Relaxed crystal structures

Ba2CuMn2F14 (C2/c), relaxed in r2SCAN+U:
{"group": "C2/c", "cell": {"a": 13.989, "b": 5.179, "c": 14.956, "beta": 89.29}, "sites": [["Ba", "8f", 0.1701, 0.4441, 0.1267], ["Cu", "4a", 0, 0, 0], ["Mn", "8f", 0.1304, 0.4905, 0.3783], ["F", "8f", 0.0125, 0.4429, 0.8428], ["F", "8f", 0.0609, 0.0482, 0.1055], ["F", "8f", 0.0836, 0.3182, 0.4774], ["F", "8f", 0.1409, 0.2103, 0.31], ["F", "8f", 0.1326, 0.2186, 0.9486], ["F", "8f", 0.1835, 0.3222, 0.7879], ["F", "8f", 0.2502, 0.43, 0.4205]]}

CuMn2F9 (P-3m1), relaxed in r2SCAN+U:
{"group": "P-3m1", "cell": {"a": 5.357, "c": 6.574}, "sites": [["Cu", "1a", 0, 0, 0], ["Mn", "2d", "1/3", "2/3", 0.3303], ["F", "3f", 0.5, 0, 0.5], ["F", "6i", 0.1693, 0.8307, 0.1725]]}

MnF4 (I41/a), relaxed in r2SCAN+U:
{"group": "I4_1/a", "origin": 2, "cell": {"a": 12.611, "c": 6.061}, "sites": [["Mn", "16f", 0.1203, 0.12, 0.2634], ["F", "16f", 0.0254, 0.3822, 0.2194], ["F", "16f", 0.0296, 0.3612, 0.7993], ["F", "16f", 0.1128, 0.0206, 0.4535], ["F", "16f", 0.1308, 0.017, 0.0264]]}

MnF3 (C2/c), relaxed in r2SCAN+U:
{"group": "C2/c", "cell": {"a": 8.902, "b": 5.048, "c": 5.516, "beta": 125.25}, "sites": [["Mn", "4c", 0.25, 0.25, 0], ["F", "4e", 0, 0.6303, 0.25], ["F", "8f", 0.1929, 0.0376, 0.2604]]}

BaMnF5 (P212121), relaxed in r2SCAN+U:
{"group": "P2_12_12_1", "cell": {"a": 4.836, "b": 5.82, "c": 14.148}, "sites": [["Ba", "4a", 0.2362, 0.1301, 0.1617], ["Mn", "4a", 0.1568, 0.114, 0.4159], ["F", "4a", -0.0012, 0.8857, 0.4874], ["F", "4a", 0.0533, 0.8755, 0.003], ["F", "4a", 0.1463, 0.615, 0.1651], ["F", "4a", 0.1942, 0.1293, 0.8226], ["F", "4a", 0.2047, 0.6465, 0.8416]]}

MnF2 (Pbcn), relaxed in r2SCAN+U:
{"group": "Pbcn", "cell": {"a": 4.956, "b": 5.817, "c": 5.365}, "sites": [["Mn", "4c", 0, 0.1708, 0.25], ["F", "8d", 0.2285, 0.1059, 0.5789]]}

Mn7F16 (R-3), relaxed in r2SCAN+U:
{"group": "R-3", "cell": {"a": 6.472, "c": 25.952}, "sites": [["Mn", "3a", 0, 0, 0], ["Mn", "18f", 0.0033, 0.3665, 0.887], ["F", "6c", 0, 0, 0.2366], ["F", "6c", 0, 0, 0.4289], ["F", "18f", 0.0173, 0.2798, 0.1379], ["F", "18f", 0.009, 0.2365, 0.9582]]}

BaMn2F6 (P-31m), relaxed in r2SCAN+U:
{"group": "P-31m", "cell": {"a": 5.602, "c": 5.535}, "sites": [["Ba", "1a", 0, 0, 0], ["Mn", "2d", "1/3", "2/3", 0.5], ["F", "6k", 0.3701, 0, 0.2901]]}

MnF6 (P-1), relaxed in r2SCAN+U:
{"group": "P-1", "cell": {"a": 4.723, "b": 4.739, "c": 5.045, "alpha": 65.54, "beta": 62.68, "gamma": 61.07}, "sites": [["Mn", "1a", 0, 0, 0], ["F", "2i", 0.0861, 0.3626, 0.7817], ["F", "2i", 0.2146, 0.9287, 0.2382], ["F", "2i", 0.3774, 0.7759, 0.766]]}

BaMnF6 (R-3m), relaxed in r2SCAN+U:
{"group": "R-3m", "cell": {"a": 7.348, "c": 7.07}, "sites": [["Ba", "3a", 0, 0, 0], ["Mn", "3b", 0, 0, 0.5], ["F", "18h", 0.114, 0.886, 0.6533]]}

Ba2MnF6 (P-3m1), relaxed in r2SCAN+U:
{"group": "P-3m1", "cell": {"a": 5.949, "c": 4.426}, "sites": [["Ba", "2d", "1/3", "2/3", 0.2677], ["Mn", "1a", 0, 0, 0], ["F", "6i", 0.1768, 0.8232, 0.7619]]}
